Relaxed structures from a DFT study of these cases:
- the reaction Ga* + DME(g) → Ga(DME)* (DME = 1,2-dimethoxyethane) at a top Ga atom (originally bonded to 3 F and 2 O) on fluorinated β-Ga2O3(010), with 11.6 F per nm²
- the reaction Ga(DME)* + 3 F* → Ga vacancy + GaF3(DME)(g) (DME = 1,2-dimethoxyethane) at a top Ga atom (originally bonded to 3 F and 2 O) on fluorinated β-Ga2O3(010), with 11.6 F per nm²
- the reaction Ga* + 3 F* → Ga vacancy + GaF3(g) at a top Ga atom (originally bonded to 3 F and 2 O) on fluorinated β-Ga2O3(010), with 11.6 F per nm²
- the reaction Ga* + 3 F* + DME(g) → Ga vacancy + GaF3(DME)(g) (DME = 1,2-dimethoxyethane) at a top Ga atom (originally bonded to 3 F and 2 O) on fluorinated β-Ga2O3(010), with 11.6 F per nm²
- the vacancy left by removing a top Ga atom (originally bonded to 3 F and 2 O) and 3 F on fluorinated β-Ga2O3(010), with 11.6 F per nm²
- a top Ga atom (originally bonded to 3 F and 2 O) carrying 1 DME (DME = 1,2-dimethoxyethane) on fluorinated β-Ga2O3(010), with 11.6 F per nm²

They can include metastable forms and reference structures, such as a clean host or a free molecule. Learned potentials proposed many of the starting structures, and made any amorphous part.

A slab (C4F32Ga48H10O58), relaxed in r2SCAN+rVV10 with the first 48 atoms held:
152
Lattice="11.595 0 0 -2.9132 11.8541 0 0 0 30" pbc="T T F"
F 0.421 1.846 6.002
F 6.207 1.847 6.006
F 2.45 10.017 6.001
F 8.243 10.016 6
F 1.438 5.93 6.186
F 7.235 5.929 6.186
F 4.337 5.929 6.371
F 10.134 5.93 6.371
Ga 0.072 5.023 7.224
Ga 5.868 5.022 7.224
Ga 2.802 6.839 7.224
Ga 8.6 6.838 7.224
F 1.545 0.019 7.572
F 7.342 0.02 7.572
Ga 1.18 1.976 7.566
Ga 6.975 1.976 7.567
O 1.456 3.825 7.609
F 4.438 3.794 7.647
O 7.253 3.825 7.608
F 10.237 3.793 7.646
O 1.418 8.035 7.608
O 7.216 8.034 7.609
F -1.565 8.067 7.646
F 4.232 8.066 7.645
Ga 1.692 9.885 7.566
Ga 7.489 9.884 7.566
F 1.327 11.842 7.574
F 7.126 11.844 7.573
O 0.003 5.939 8.832
O 2.871 5.923 8.832
O 5.801 5.938 8.832
O 8.669 5.922 8.832
O 2.711 2.022 8.922
O 8.508 2.022 8.923
Ga 2.882 4.02 8.894
Ga 8.68 4.019 8.893
Ga -0.009 7.841 8.893
Ga 5.79 7.84 8.894
O 0.161 9.838 8.921
O 5.959 9.839 8.92
Ga 4.268 1.071 9.055
Ga 10.066 1.071 9.054
O 0.104 1.823 9.086
O 5.9 1.823 9.087
O 2.77 10.037 9.085
O 8.567 10.038 9.085
Ga -1.396 10.79 9.053
Ga 4.402 10.79 9.053
Ga 5.764 4.837 10.309
Ga -0.04 4.857 10.336
Ga 2.909 7.018 10.312
Ga 8.712 7.009 10.321
O 4.153 3.969 10.382
O 9.95 3.974 10.384
O -1.28 7.892 10.378
O 4.513 7.9 10.373
O 7.335 3.842 10.472
O 1.539 3.854 10.473
O 1.338 8.019 10.47
O 7.135 8.007 10.465
O 4.264 0.076 10.61
O 10.067 0.058 10.585
Ga 1.347 1.863 10.558
Ga 7.136 1.856 10.556
Ga 1.528 10.017 10.566
Ga 7.33 10 10.556
O -1.391 11.805 10.581
O 4.417 11.8 10.58
O 5.842 5.861 11.848
Ga 2.974 4.086 11.897
Ga 8.781 4.075 11.917
O 0.047 5.867 11.886
O 2.812 6.001 11.856
O 8.591 5.987 11.858
Ga -0.1 7.789 11.898
Ga 5.695 7.778 11.882
O 2.796 2.09 12
O 8.599 2.077 11.983
O 0.088 9.792 11.988
O 5.892 9.769 11.978
Ga 10.173 1.078 12.123
O 0.176 1.966 12.073
O 5.972 1.951 12.071
O 2.696 9.927 12.085
O 8.507 9.896 12.069
Ga -1.485 10.778 12.116
Ga 4.319 10.771 12.114
Ga 4.368 1.07 12.187
O 4.174 4.126 13.425
O 9.946 4.128 13.422
Ga 5.83 4.822 13.353
Ga -0.019 4.859 13.436
Ga 8.623 6.98 13.393
Ga 2.813 7.052 13.361
O -1.354 7.758 13.365
O 4.47 7.754 13.368
Ga 1.458 1.906 13.549
Ga 7.288 1.896 13.528
O 1.565 3.936 13.527
O 7.389 3.898 13.528
O 7.074 7.943 13.519
O 1.249 7.98 13.502
Ga 7.242 9.946 13.546
O 1.471 0.004 13.609
Ga 1.436 9.979 13.589
O 4.397 11.847 13.6
O 7.229 11.848 13.617
O 4.331 0.027 13.729
F 5.732 2.063 14.712
F -0.083 2.111 14.781
F 5.905 5.925 14.827
F 3.014 9.657 14.76
F 8.784 9.716 14.806
O 2.838 2.142 14.862
O 8.655 2.101 14.885
Ga 2.985 4.012 14.882
F 0.14 5.992 14.879
F 2.805 6.009 14.853
F 8.615 5.953 14.91
Ga -0.281 7.908 14.88
Ga 5.578 7.883 14.863
O 0.007 9.745 14.874
O 5.833 9.731 14.85
Ga 8.857 3.961 15.024
Ga 10.079 0.928 15.214
Ga -1.382 10.948 15.214
Ga 4.469 10.92 15.2
Ga 4.248 1.002 15.359
H 5.694 3.906 15.873
F 0.032 0.002 16.088
F 3.078 11.717 16.119
F 10.195 4.043 16.199
F -0.059 11.841 16.294
F 5.885 11.837 16.274
F -1.058 7.748 16.449
F 5.132 7.668 16.545
F 3.281 4.273 16.594
O 7.554 4.219 16.701
C 6.163 3.866 16.847
H 6.771 1.804 16.888
O 4.723 1.912 17.09
H 7.344 6.189 17.348
C 6.046 2.444 17.38
H 8.996 5.495 17.413
H 5.671 4.609 17.472
C 7.941 5.307 17.581
H 2.797 1.834 17.78
C 3.785 2.026 18.185
H 6.191 2.382 18.459
H 3.822 3.039 18.575
H 7.771 4.992 18.612
H 4.043 1.285 18.943

A slab (C4F32Ga48H10O58), relaxed in r2SCAN+rVV10 with the first 48 atoms held:
152
Lattice="11.595 0 0 -2.9132 11.8541 0 0 0 30" pbc="T T F"
F 0.421 1.846 6.002
F 6.207 1.847 6.006
F 2.45 10.017 6.001
F 8.243 10.016 6
F 1.438 5.93 6.186
F 7.235 5.929 6.186
F 4.337 5.929 6.371
F 10.134 5.93 6.371
Ga 0.072 5.023 7.224
Ga 5.868 5.022 7.224
Ga 2.802 6.839 7.224
Ga 8.6 6.838 7.224
F 1.545 0.019 7.572
F 7.342 0.02 7.572
Ga 1.18 1.976 7.566
Ga 6.975 1.976 7.567
O 1.456 3.825 7.609
F 4.438 3.794 7.647
O 7.253 3.825 7.608
F 10.237 3.793 7.646
O 1.418 8.035 7.608
O 7.216 8.034 7.609
F -1.565 8.067 7.646
F 4.232 8.066 7.645
Ga 1.692 9.885 7.566
Ga 7.489 9.884 7.566
F 1.327 11.842 7.574
F 7.126 11.844 7.573
O 0.003 5.939 8.832
O 2.871 5.923 8.832
O 5.801 5.938 8.832
O 8.669 5.922 8.832
O 2.711 2.022 8.922
O 8.508 2.022 8.923
Ga 2.882 4.02 8.894
Ga 8.68 4.019 8.893
Ga -0.009 7.841 8.893
Ga 5.79 7.84 8.894
O 0.161 9.838 8.921
O 5.959 9.839 8.92
Ga 4.268 1.071 9.055
Ga 10.066 1.071 9.054
O 0.104 1.823 9.086
O 5.9 1.823 9.087
O 2.77 10.037 9.085
O 8.567 10.038 9.085
Ga -1.396 10.79 9.053
Ga 4.402 10.79 9.053
Ga -0.036 4.843 10.311
Ga 5.759 4.858 10.34
Ga 2.906 7.014 10.321
Ga 8.713 7.011 10.319
O 4.153 3.976 10.372
O 9.954 3.964 10.373
O -1.283 7.901 10.374
O 4.518 7.882 10.38
O 1.538 3.847 10.472
O 7.333 3.846 10.474
O 1.336 8.023 10.471
O 7.137 8.006 10.466
O 4.268 0.075 10.611
O 10.065 0.059 10.587
Ga 1.347 1.86 10.561
Ga 7.131 1.855 10.56
Ga 1.53 10.018 10.564
Ga 7.33 10 10.557
O -1.388 11.805 10.58
O 4.414 11.799 10.583
O 0.049 5.879 11.843
Ga 2.984 4.08 11.895
Ga 8.772 4.074 11.884
O 5.869 5.849 11.9
O 2.794 5.997 11.862
O 8.615 5.985 11.859
Ga -0.106 7.797 11.89
Ga 5.7 7.76 11.892
O 2.794 2.076 11.995
O 8.592 2.082 11.983
O 0.09 9.792 11.992
O 5.886 9.765 11.976
Ga 10.172 1.086 12.122
O 5.974 1.942 12.086
O 0.176 1.972 12.079
O 2.694 9.925 12.087
O 8.514 9.902 12.067
Ga -1.483 10.79 12.119
Ga 4.317 10.768 12.115
Ga 4.365 1.069 12.189
Ga 0.052 4.843 13.349
O 4.183 4.113 13.353
O 10.011 4.099 13.368
Ga 2.82 7 13.396
Ga 8.62 6.996 13.387
O 4.461 7.735 13.372
O -1.346 7.759 13.37
Ga 7.264 1.883 13.544
O 1.606 3.918 13.531
Ga 5.816 4.833 13.462
O 1.263 7.951 13.525
O 7.084 7.975 13.499
Ga 7.235 9.941 13.535
O 1.458 0.026 13.61
Ga 1.477 1.935 13.558
O 7.402 3.905 13.552
Ga 1.438 9.978 13.583
O 4.389 11.835 13.61
O 7.227 11.837 13.605
O 4.334 0.028 13.732
F -0.116 2.135 14.801
F 5.777 2.052 14.797
O 8.682 2.093 14.844
F 0.078 5.927 14.837
F 6.066 6.036 14.836
O 0 9.746 14.841
F 3.008 9.659 14.769
F 8.785 9.717 14.826
O 2.865 2.136 14.883
Ga 8.907 3.95 14.864
F 2.797 5.939 14.901
F 8.667 5.932 14.882
Ga -0.242 7.898 14.867
Ga 5.545 7.901 14.876
O 5.836 9.737 14.864
Ga 3.157 3.985 14.97
Ga 10.06 0.891 15.207
Ga -1.388 10.942 15.194
Ga 4.441 10.911 15.211
Ga 4.271 0.985 15.374
F 4.685 4.227 15.896
F 11.583 0.016 16.091
F 3.012 11.721 16.122
H 0.304 4.223 16.197
F -0.115 11.816 16.29
F 5.828 11.844 16.277
F 9.521 4.072 16.512
F -0.812 7.708 16.511
F 4.809 7.731 16.461
O 2.241 4.094 16.844
H 6.533 1.823 17.098
C 0.835 3.875 17.07
O 4.487 1.815 17.204
H 0.631 2.814 17.229
H 2.523 1.625 17.689
C 5.764 2.259 17.722
H 5.819 3.344 17.674
H 0.519 4.469 17.928
C 3.366 2.225 18.022
C 3.042 3.705 17.98
H 3.931 4.327 17.953
H 5.858 1.891 18.745
H 2.46 3.95 18.873
H 3.613 1.943 19.05

A slab (C4F32Ga48H10O58), relaxed in r2SCAN+rVV10 with the first 48 atoms held:
152
Lattice="11.595 0 0 -2.9132 11.8541 0 0 0 30" pbc="T T F"
F 0.421 1.846 6.002
F 6.207 1.847 6.006
F 2.45 10.017 6.001
F 8.243 10.016 6
F 1.438 5.93 6.186
F 7.235 5.929 6.186
F 4.337 5.929 6.371
F 10.134 5.93 6.371
Ga 0.072 5.023 7.224
Ga 5.868 5.022 7.224
Ga 2.802 6.839 7.224
Ga 8.6 6.838 7.224
F 1.545 0.019 7.572
F 7.342 0.02 7.572
Ga 1.18 1.976 7.566
Ga 6.975 1.976 7.567
O 1.456 3.825 7.609
F 4.438 3.794 7.647
O 7.253 3.825 7.608
F 10.237 3.793 7.646
O 1.418 8.035 7.608
O 7.216 8.034 7.609
F -1.565 8.067 7.646
F 4.232 8.066 7.645
Ga 1.692 9.885 7.566
Ga 7.489 9.884 7.566
F 1.327 11.842 7.574
F 7.126 11.844 7.573
O 0.003 5.939 8.832
O 2.871 5.923 8.832
O 5.801 5.938 8.832
O 8.669 5.922 8.832
O 2.711 2.022 8.922
O 8.508 2.022 8.923
Ga 2.882 4.02 8.894
Ga 8.68 4.019 8.893
Ga -0.009 7.841 8.893
Ga 5.79 7.84 8.894
O 0.161 9.838 8.921
O 5.959 9.839 8.92
Ga 4.268 1.071 9.055
Ga 10.066 1.071 9.054
O 0.104 1.823 9.086
O 5.9 1.823 9.087
O 2.77 10.037 9.085
O 8.567 10.038 9.085
Ga -1.396 10.79 9.053
Ga 4.402 10.79 9.053
Ga -0.037 4.837 10.303
Ga 5.758 4.858 10.339
Ga 2.905 7.01 10.324
Ga 8.712 7.014 10.316
O 4.153 3.976 10.378
O 9.952 3.96 10.368
O -1.284 7.905 10.371
O 4.518 7.88 10.382
O 1.539 3.845 10.473
O 7.331 3.846 10.471
O 1.337 8.021 10.47
O 7.136 8.008 10.468
O 4.269 0.075 10.609
O 10.066 0.06 10.588
Ga 1.347 1.861 10.565
Ga 7.13 1.854 10.561
Ga 1.53 10.017 10.564
Ga 7.33 10.001 10.559
O -1.388 11.806 10.58
O 4.414 11.798 10.582
O 0.045 5.876 11.83
Ga 2.993 4.074 11.911
Ga 8.765 4.072 11.877
O 5.869 5.848 11.899
O 2.792 5.991 11.864
O 8.617 5.986 11.854
Ga -0.106 7.794 11.885
Ga 5.698 7.761 11.894
O 2.799 2.076 12
O 8.589 2.077 11.981
O 0.093 9.792 11.987
O 5.884 9.766 11.982
Ga 10.173 1.087 12.125
O 5.975 1.948 12.088
O 0.177 1.974 12.085
O 2.697 9.927 12.085
O 8.512 9.907 12.071
Ga -1.481 10.789 12.119
Ga 4.318 10.773 12.118
Ga 4.369 1.069 12.187
O 10.011 4.074 13.339
Ga 0.052 4.809 13.315
O 4.179 4.134 13.388
Ga 2.817 6.983 13.403
Ga 8.62 6.999 13.379
O 4.455 7.723 13.375
O -1.354 7.78 13.361
Ga 7.271 1.893 13.549
O 1.614 3.914 13.53
O 7.41 3.909 13.549
Ga 5.823 4.833 13.459
O 1.268 7.95 13.519
O 7.079 7.971 13.501
Ga 7.234 9.945 13.54
O 1.46 0.028 13.607
Ga 1.478 1.937 13.571
Ga 1.443 9.979 13.58
O 4.395 11.842 13.612
O 7.231 11.845 13.615
O 4.34 0.029 13.729
F 5.779 2.069 14.796
F -0.1 2.153 14.825
F 0.022 5.926 14.763
F 6.055 6.024 14.85
Ga -0.232 7.9 14.847
O -0.007 9.745 14.825
F 3.009 9.668 14.766
F 8.783 9.712 14.831
O 2.869 2.136 14.893
O 8.684 2.103 14.86
Ga 8.945 3.954 14.86
F 2.758 5.933 14.923
F 8.668 5.932 14.872
Ga 5.54 7.895 14.877
O 5.837 9.73 14.868
Ga 3.141 3.981 15.008
Ga 10.078 0.909 15.216
Ga -1.389 10.943 15.189
Ga 4.452 10.917 15.212
Ga 4.281 0.983 15.366
F 4.628 4.245 15.98
F -0.002 0.009 16.088
F 3.031 11.73 16.122
F -0.1 11.795 16.276
F 5.843 11.846 16.273
F 4.77 7.728 16.448
F 9.658 4.107 16.461
F -0.651 7.666 16.533
H 0.545 5.273 16.574
O 2.124 4.005 16.922
H 6.518 1.9 17.075
O 4.475 1.796 17.181
C 1.318 5.146 17.316
H 1.941 6.038 17.393
H 2.499 1.557 17.617
C 5.733 2.236 17.741
H 5.74 3.322 17.8
C 3.331 2.145 17.991
C 2.957 3.604 18.035
H 3.815 4.273 18.104
H 0.85 4.921 18.273
H 5.847 1.772 18.722
H 2.345 3.722 18.933
H 3.568 1.822 19.009

A slab (C4F32Ga48H10O58), relaxed in r2SCAN+rVV10 with the first 48 atoms held:
152
Lattice="11.595 0 0 -2.9132 11.8541 0 0 0 30" pbc="T T F"
F 0.421 1.846 6.002
F 6.207 1.847 6.006
F 2.45 10.017 6.001
F 8.243 10.016 6
F 1.438 5.93 6.186
F 7.235 5.929 6.186
F 4.337 5.929 6.371
F 10.134 5.93 6.371
Ga 0.072 5.023 7.224
Ga 5.868 5.022 7.224
Ga 2.802 6.839 7.224
Ga 8.6 6.838 7.224
F 1.545 0.019 7.572
F 7.342 0.02 7.572
Ga 1.18 1.976 7.566
Ga 6.975 1.976 7.567
O 1.456 3.825 7.609
F 4.438 3.794 7.647
O 7.253 3.825 7.608
F 10.237 3.793 7.646
O 1.418 8.035 7.608
O 7.216 8.034 7.609
F -1.565 8.067 7.646
F 4.232 8.066 7.645
Ga 1.692 9.885 7.566
Ga 7.489 9.884 7.566
F 1.327 11.842 7.574
F 7.126 11.844 7.573
O 0.003 5.939 8.832
O 2.871 5.923 8.832
O 5.801 5.938 8.832
O 8.669 5.922 8.832
O 2.711 2.022 8.922
O 8.508 2.022 8.923
Ga 2.882 4.02 8.894
Ga 8.68 4.019 8.893
Ga -0.009 7.841 8.893
Ga 5.79 7.84 8.894
O 0.161 9.838 8.921
O 5.959 9.839 8.92
Ga 4.268 1.071 9.055
Ga 10.066 1.071 9.054
O 0.104 1.823 9.086
O 5.9 1.823 9.087
O 2.77 10.037 9.085
O 8.567 10.038 9.085
Ga -1.396 10.79 9.053
Ga 4.402 10.79 9.053
Ga 5.764 4.844 10.321
Ga -0.036 4.851 10.326
Ga 2.906 7.016 10.314
Ga 8.713 7.011 10.317
O 4.155 3.97 10.382
O 9.955 3.967 10.378
O -1.282 7.897 10.374
O 4.514 7.892 10.37
O 7.335 3.843 10.472
O 1.539 3.85 10.473
O 1.337 8.021 10.469
O 7.135 8.006 10.466
O 4.262 0.079 10.61
O 10.066 0.06 10.587
Ga 1.344 1.864 10.563
Ga 7.132 1.856 10.561
Ga 1.525 10.019 10.564
Ga 7.328 10.002 10.556
O -1.394 11.807 10.581
O 4.414 11.8 10.581
Ga 2.984 4.082 11.902
Ga 8.784 4.07 11.901
O 0.049 5.876 11.866
O 5.852 5.853 11.872
O 2.808 5.995 11.853
O 8.601 5.981 11.85
Ga -0.105 7.798 11.893
Ga 5.694 7.771 11.881
O 2.793 2.09 12.003
O 8.592 2.08 11.987
O 0.082 9.798 11.985
O 5.887 9.77 11.974
Ga 10.167 1.081 12.126
O 0.172 1.968 12.082
O 5.969 1.952 12.082
O 2.688 9.932 12.083
O 8.505 9.892 12.069
Ga -1.492 10.785 12.12
Ga 4.314 10.77 12.115
Ga 4.362 1.072 12.187
O 4.449 7.764 13.342
O 4.191 4.119 13.419
O 9.991 4.111 13.398
Ga 5.841 4.83 13.402
Ga 0.02 4.872 13.405
Ga 2.802 7.047 13.358
Ga 8.61 6.99 13.376
O -1.363 7.753 13.357
Ga 7.261 1.89 13.548
O 1.585 3.934 13.529
O 7.407 3.903 13.533
O 7.056 7.939 13.515
O 1.234 7.967 13.497
Ga 7.233 9.94 13.543
O 1.457 0.013 13.612
Ga 1.451 1.919 13.564
Ga 1.428 9.984 13.586
O 4.384 11.842 13.607
O 7.223 11.843 13.615
O 4.33 0.038 13.731
F 3.006 9.639 14.739
F -0.111 2.137 14.813
F 5.743 2.11 14.766
F 2.771 5.996 14.843
O 5.833 9.728 14.849
F 8.777 9.711 14.803
O 2.832 2.147 14.876
O 8.659 2.094 14.872
Ga 8.888 3.945 14.927
Ga 3.043 4.01 14.899
F 5.857 5.95 14.859
F 8.584 5.917 14.865
F 0.087 5.964 14.885
Ga -0.287 7.904 14.873
Ga 5.521 7.89 14.858
O -0.001 9.742 14.851
Ga 10.065 0.906 15.219
Ga -1.392 10.94 15.208
Ga 4.449 10.899 15.2
Ga 4.253 1.008 15.365
F 3.027 11.68 16.094
F -2.913 11.851 16.083
F -0.093 11.825 16.278
F 5.845 11.834 16.271
F 9.786 4.103 16.426
F -1.07 7.77 16.436
F 4.838 7.768 16.468
F 3.425 4.296 16.584
H 7.556 6.143 16.736
H 6.684 1.742 16.878
O 6.799 4.257 16.989
O 4.643 1.88 17.101
C 7.073 5.563 17.512
H 2.659 1.949 17.597
C 5.989 2.06 17.645
H 6.141 6.049 17.812
C 3.612 1.928 18.113
C 6.301 3.47 18.059
H 7.758 5.489 18.363
H 6.069 1.385 18.5
H 5.424 3.969 18.492
H 3.693 1.043 18.746
H 3.726 2.843 18.686
H 7.068 3.41 18.845

A molecule (C4F3GaH10O2), relaxed in r2SCAN+rVV10:
20
C4F3GaH10O2
Ga -1.135 1.035 -0.702
F -2.381 1.914 0.193
F 0.187 2.123 -1.112
F -1.994 0.138 -1.942
O -0.512 0.273 1.127
C -1.368 0.233 2.284
C 0.583 -0.647 1.202
C 1.37 -0.482 -0.069
O 0.403 -0.584 -1.103
C 0.963 -0.476 -2.418
H -2.155 0.956 2.102
H -1.779 -0.772 2.398
H -0.782 0.503 3.163
H 0.183 -1.663 1.287
H 1.189 -0.415 2.081
H 1.858 0.498 -0.114
H 2.12 -1.274 -0.159
H 1.483 0.477 -2.525
H 0.123 -0.525 -3.104
H 1.646 -1.311 -2.588

A molecule (C4F3GaH10O2), relaxed in r2SCAN+rVV10:
20
C4F3GaH10O2
Ga -1.62 -0.071 -0.519
F -0.633 -0.236 -1.978
F -2.598 -1.401 0.075
F -2.742 1.278 -0.727
O -0.005 -1.28 0.464
C 0.15 -2.562 -0.161
C 1.187 -0.505 0.467
C 0.783 0.776 1.145
O -0.377 1.302 0.473
C -0.096 2.44 -0.375
H 0.887 -3.144 0.396
H 0.463 -2.433 -1.199
H -0.826 -3.036 -0.117
H 1.974 -1.016 1.032
H 1.52 -0.335 -0.563
H 0.481 0.58 2.175
H 1.583 1.517 1.132
H -1.044 2.717 -0.824
H 0.29 3.246 0.249
H 0.623 2.161 -1.147
